Crystal record: Fr3LaF6 (I4/m)

This crystal was modelled from Fr3LuF6 (I4/m; itself a constructed crystal) by replacing Lu by La.

Method
Structure relaxed by r2SCAN in our DFT code. Also run on that structure: the hybrid HSE06 (VASP). Relaxed separately: PBEsol (our DFT code).

Computing times, on virtual CPUs of a shared AMD EPYC server
Method | k-points | One run
r2SCAN (our DFT code) | 5×5×5 | 68 s on 1 CPU
PBEsol (our DFT code) | 5×5×5 | 41 s on 1 CPU
r2SCAN+D3(BJ) (our DFT code) | 5×5×5 | 32 s on 1 CPU
HSE06 (VASP) | 3×3×3 | not given
HSE12s (VASP) | 3×3×3 | not given
HSE06+BSE (VASP) | 4×4×4 | not given
One run is the wall time to compute the 10-atom cell from scratch, at fixed geometry with those k-points, plus any analysis of its bands, orbitals and charges, which differs between methods. The time of a method with +BSE in its name includes its semilocal bands and screening, but not the run whose gap it borrows.

Structure
The crystal is tetragonal (I4/m). Its primitive cell in JSON:
{"lattice_angstrom": [[-3.5536, 3.5536, 5.2654], [3.5536, -3.5536, 5.2654], [3.5536, 3.5536, -5.2654]], "species": ["F", "F", "F", "F", "F", "F", "La", "Fr", "Fr", "Fr"], "fractional": [[0.2788, 0.2788, 0.0], [0.7212, 0.7212, 0.0], [0.3705, 0.1993, 0.5698], [0.6295, 0.8007, 0.4302], [0.1993, 0.6295, 0.8289], [0.8007, 0.3705, 0.1711], [0.5, 0.5, 0.0], [0.0, 0.0, 0.0], [0.75, 0.25, 0.5], [0.25, 0.75, 0.5]]}

Properties
Band gap (eV): r2SCAN gives 5.88, HSE06 gives 6.99, PBEsol gives 5.08
Formation energy (eV/atom): r2SCAN gives −3.458, PBEsol gives −3.206
Volume per atom (Å³): r2SCAN gives 26.60, PBEsol gives 25.99
Harmonic-mean electron mass (m_e): r2SCAN gives 0.425, PBEsol gives 0.413

In r2SCAN the gap is direct; the valence edge is mainly F p; the conduction edge is mainly Fr s. BEEF-vdW in the program VASP disagrees on the volume per atom, giving 28.73 Å³.

Stability
At 0 K, r2SCAN finds it unstable, with imaginary vibration at the zone centre (down to 41i cm⁻¹).